Relaxed point defects in AlZnNO (Pca21)

Each is one defect in a periodic cell, named by the atoms that it adds and removes. Nearby atoms may have rearranged, and its site needn't be the most stable one. Unless it was free, the lattice is the bulk crystal's, which may come from another functional.

Al in place of one Zn atom (Al41N40O40Zn39, charge +1), loosely relaxed in r2SCAN:
160
Lattice="0 12.6229 0 5.4769 6.3115 -10.1938 -10.9539 6.3115 -5.0969" pbc="T T T"
O -5.123 16.668 -13.453
N -2.208 11.935 -13.433
N -4.944 13.325 -13.436
N -2.214 18.239 -13.436
N -4.946 19.627 -13.441
O -2.377 14.907 -13.264
O -2.38 21.212 -13.258
O -5.114 22.972 -13.264
Zn -3.152 10.352 -12.755
Al -5.949 11.884 -12.756
Al -0.47 11.885 -12.757
Al -3.206 13.362 -12.751
Zn -0.402 14.895 -12.753
Al -5.954 18.205 -12.776
Al -0.47 18.195 -12.754
Al -3.21 19.678 -12.751
Zn -5.89 21.215 -12.757
Zn -0.417 21.207 -12.759
Zn -5.905 14.882 -12.747
Zn -3.121 16.657 -12.738
N -6.004 11.931 -10.886
N -0.525 11.935 -10.888
N -3.265 13.316 -10.886
N 2.233 13.306 -10.884
N -5.991 18.217 -10.913
N -0.525 18.244 -10.886
N -3.265 19.624 -10.887
N 2.217 19.638 -10.885
O -0.361 8.591 -10.71
O -3.097 10.345 -10.708
O 2.383 10.342 -10.71
O -5.833 14.906 -10.725
O -0.35 14.901 -10.708
O -3.101 16.652 -10.718
O 2.387 16.665 -10.706
O -5.836 21.203 -10.71
Zn -2.322 8.584 -10.204
Zn 3.134 8.59 -10.201
Zn -5.058 10.345 -10.21
Zn 0.406 10.351 -10.209
Al -7.74 11.884 -10.21
Al -2.261 11.883 -10.205
Al 3.214 11.871 -10.207
Al -5 13.36 -10.207
Al 0.483 13.36 -10.207
Zn -7.802 14.9 -10.206
Zn -2.312 14.888 -10.199
Zn 3.148 14.904 -10.202
Zn -5.054 16.654 -10.185
Zn 0.421 16.665 -10.207
Al -7.734 18.189 -10.216
Al -2.261 18.195 -10.206
Al 3.214 18.205 -10.202
Al -4.999 19.664 -10.213
Al 0.473 19.678 -10.204
Zn -7.796 21.208 -10.213
N 3.269 5.625 -8.334
N 0.533 7.005 -8.334
N -7.691 11.927 -8.333
N -2.208 11.93 -8.337
N 3.269 11.931 -8.344
N -4.955 13.311 -8.337
N 0.534 13.315 -8.338
N -7.68 18.245 -8.346
N -2.208 18.236 -8.338
N -4.946 19.617 -8.343
O -2.375 8.583 -8.156
O 3.107 8.597 -8.162
O -5.114 10.343 -8.16
O 0.362 10.345 -8.16
O -7.856 14.899 -8.159
O -2.378 14.896 -8.156
O 3.104 14.901 -8.157
O -5.113 16.652 -8.152
O 0.363 16.657 -8.157
O -7.85 8.596 -8.149
Al -3.21 7.045 -7.657
Al 2.264 7.053 -7.653
Zn -5.878 8.58 -7.667
Zn -0.416 8.585 -7.655
Zn -8.634 10.345 -7.707
Zn -3.148 10.345 -7.665
Zn 2.31 10.356 -7.657
Al -5.952 11.876 -7.659
Al -0.473 11.885 -7.659
Al -8.689 13.363 -7.658
Al -3.216 13.357 -7.659
Al 2.265 13.366 -7.657
Zn -5.893 14.894 -7.654
Zn -0.415 14.896 -7.661
Zn -8.627 16.665 -7.665
Zn -3.148 16.656 -7.652
Zn 2.321 16.663 -7.663
Al -5.948 18.192 -7.655
Al -0.473 18.196 -7.656
Al -8.681 19.673 -7.663
N -0.53 5.62 -5.784
N -8.738 7.012 -5.793
N -3.271 7.001 -5.785
N 2.209 7.005 -5.783
N -6.032 11.91 -5.787
N -0.529 11.931 -5.787
N -8.748 13.316 -5.789
N -3.28 13.306 -5.789
N 2.215 13.312 -5.788
N -6.008 18.242 -5.789
O 2.378 4.033 -5.607
O -5.852 8.594 -5.611
O -0.359 8.587 -5.6
O -3.101 10.343 -5.612
O 2.377 10.344 -5.614
O -5.846 14.894 -5.609
O -0.365 14.898 -5.605
O -8.584 16.663 -5.615
O -3.1 16.655 -5.601
O -8.755 10.361 -5.548
Zn 0.415 4.036 -5.129
Al -2.265 5.571 -5.103
Al -5.007 7.049 -5.108
Al 0.472 7.048 -5.101
Al -10.46 7.065 -5.105
Zn -7.785 8.572 -5.105
Zn -2.323 8.585 -5.113
Al -10.516 10.314 -5.088
Zn -5.051 10.349 -5.108
Zn 0.415 10.35 -5.107
Al -7.759 11.893 -5.104
Al -2.266 11.882 -5.111
Al -10.473 13.367 -5.11
Al -5.016 13.353 -5.109
Al 0.476 13.359 -5.114
Zn -7.804 14.905 -5.112
Zn -2.333 14.889 -5.117
Zn -10.545 16.669 -5.119
Zn -5.064 16.658 -5.112
Al -7.74 18.194 -5.107
N -2.197 5.617 -3.224
N -4.94 7.004 -3.239
N 0.524 6.993 -3.222
N -2.207 11.932 -3.241
N -4.948 13.312 -3.24
N 0.534 13.316 -3.238
O -5.116 4.033 -3.063
O 0.363 4.022 -3.057
O -2.378 8.59 -3.062
O -5.115 10.345 -3.062
O 0.361 10.348 -3.052
O -2.37 14.901 -3.054
Zn -0.422 2.264 -2.605
Zn -3.163 4.038 -2.571
Al -0.467 5.557 -2.557
Al -3.206 7.052 -2.561
Zn -0.422 8.588 -2.572
Zn -3.152 10.351 -2.564
Al -0.474 11.888 -2.56
Al -3.211 13.36 -2.565
N -0.527 11.967 -0.689
N -0.461 5.499 -0.643
O -0.27 2.409 -0.463
O -0.368 8.573 -0.518

N in place of one O atom (Al40N41O39Zn40, charge -1), relaxed in r2SCAN:
160
Lattice="0 12.6229 0 5.4769 6.3115 -10.1938 -10.9539 6.3115 -5.0969" pbc="T T T"
N -2.204 11.926 -13.436
N -4.946 13.286 -13.436
N -2.192 18.248 -13.433
N -4.953 19.651 -13.433
O -2.344 14.884 -13.252
O -2.375 21.213 -13.253
O -5.119 22.964 -13.251
N -5.103 16.63 -13.234
Zn -3.158 10.351 -12.759
Al -5.95 11.883 -12.753
Al -0.472 11.883 -12.757
Al -3.212 13.366 -12.76
Zn -5.842 14.933 -12.78
Zn -0.412 14.893 -12.761
Zn -3.227 16.668 -12.782
Al -5.941 18.178 -12.752
Al -0.472 18.196 -12.758
Al -3.217 19.664 -12.761
Zn -5.9 21.206 -12.754
Zn -0.417 21.205 -12.761
N -6.009 11.926 -10.883
N -0.527 11.932 -10.886
N -3.268 13.311 -10.886
N 2.21 13.316 -10.89
N -6.023 18.277 -10.865
N -0.524 18.25 -10.887
N -3.27 19.629 -10.885
N 2.213 19.631 -10.887
O -0.357 8.595 -10.707
O -3.098 10.345 -10.705
O 2.383 10.348 -10.707
O -5.849 14.878 -10.665
O -0.355 14.902 -10.707
O -3.074 16.661 -10.674
O 2.378 16.658 -10.708
O -5.843 21.224 -10.7
Zn -5.06 16.66 -10.292
Zn -2.322 8.582 -10.212
Zn 3.178 8.587 -10.195
Zn -5.062 10.351 -10.205
Zn 0.429 10.355 -10.206
Al -7.742 11.886 -10.206
Al -2.264 11.885 -10.209
Al 3.224 11.888 -10.201
Al -5.005 13.357 -10.203
Al 0.477 13.364 -10.208
Zn -7.793 14.898 -10.216
Zn -2.328 14.902 -10.221
Zn 3.159 14.894 -10.206
Zn 0.413 16.667 -10.214
Al -7.747 18.205 -10.204
Al -2.263 18.199 -10.208
Al 3.214 18.198 -10.208
Al -5.008 19.682 -10.204
Al 0.478 19.678 -10.209
Zn -7.803 21.211 -10.208
N 3.266 5.618 -8.339
N 0.527 7.002 -8.341
N -7.684 11.933 -8.339
N -2.205 11.929 -8.339
N 3.256 11.959 -8.336
N -4.941 13.307 -8.331
N 0.522 13.319 -8.339
N -7.69 18.245 -8.332
N -2.207 18.254 -8.335
N -4.947 19.635 -8.332
O -7.857 8.588 -8.162
O -2.372 8.593 -8.158
O 3.078 8.572 -8.162
O -5.116 10.343 -8.153
O 0.371 10.348 -8.157
O -7.854 14.902 -8.156
O -2.379 14.899 -8.158
O 3.089 14.912 -8.158
O -5.115 16.663 -8.182
O 0.354 16.659 -8.161
Al 2.263 7.049 -7.658
Al -3.213 7.056 -7.659
Zn -5.901 8.584 -7.65
Zn -0.406 8.589 -7.664
Zn 2.364 10.348 -7.671
Zn -8.64 10.353 -7.654
Zn -3.154 10.35 -7.663
Al -5.951 11.884 -7.655
Al -0.468 11.882 -7.659
Al -8.685 13.362 -7.656
Al -3.209 13.36 -7.659
Al 2.258 13.37 -7.657
Zn -5.882 14.905 -7.682
Zn -0.421 14.898 -7.664
Zn -8.628 16.661 -7.659
Zn -3.163 16.667 -7.687
Zn 2.316 16.668 -7.663
Al -5.948 18.193 -7.669
Al -0.476 18.2 -7.661
Al -8.691 19.675 -7.654
N -0.531 5.623 -5.795
N -8.746 7.005 -5.787
N -3.266 7.007 -5.79
N 2.206 7.001 -5.789
N -6.003 11.933 -5.788
N -0.529 11.933 -5.791
N -8.746 13.312 -5.789
N -3.265 13.314 -5.79
N 2.199 13.324 -5.788
N -6.006 18.243 -5.793
O 2.372 4.037 -5.613
O -5.841 8.588 -5.606
O -0.359 8.591 -5.612
O -8.559 10.35 -5.641
O -3.098 10.347 -5.611
O 2.378 10.35 -5.609
O -5.836 14.902 -5.617
O -0.367 14.903 -5.613
O -8.577 16.655 -5.608
O -3.101 16.662 -5.623
Zn 0.413 4.043 -5.115
Al -2.264 5.574 -5.114
Al 0.474 7.049 -5.11
Al -10.485 7.054 -5.107
Al -5.004 7.052 -5.113
Zn -7.822 8.6 -5.094
Zn -2.321 8.586 -5.111
Zn -5.066 10.349 -5.111
Zn 0.424 10.353 -5.115
Al -7.744 11.876 -5.105
Al -2.262 11.886 -5.11
Al -10.484 13.354 -5.105
Al -5.002 13.363 -5.114
Al 0.47 13.366 -5.108
Zn -7.802 14.89 -5.11
Zn -2.329 14.902 -5.115
Zn -10.541 16.66 -5.104
Zn -5.061 16.663 -5.118
Al -7.743 18.198 -5.112
Zn -10.553 10.355 -4.99
N -2.208 5.618 -3.246
N -4.94 6.996 -3.244
N 0.534 7.001 -3.244
N -2.205 11.934 -3.242
N -4.94 13.318 -3.244
N 0.529 13.314 -3.243
O -5.111 4.033 -3.065
O 0.359 4.034 -3.079
O -2.374 8.59 -3.064
O -5.104 10.346 -3.061
O 0.361 10.343 -3.064
O -2.379 14.902 -3.07
Zn -0.413 2.278 -2.559
Zn -3.148 4.039 -2.558
Al -0.47 5.568 -2.56
Al -3.208 7.048 -2.563
Zn -0.411 8.578 -2.563
Zn -3.149 10.352 -2.563
Al -0.471 11.884 -2.561
Al -3.209 13.365 -2.561
N -0.53 5.621 -0.707
N -0.53 11.925 -0.695
O -0.367 2.261 -0.548
O -0.361 8.59 -0.519
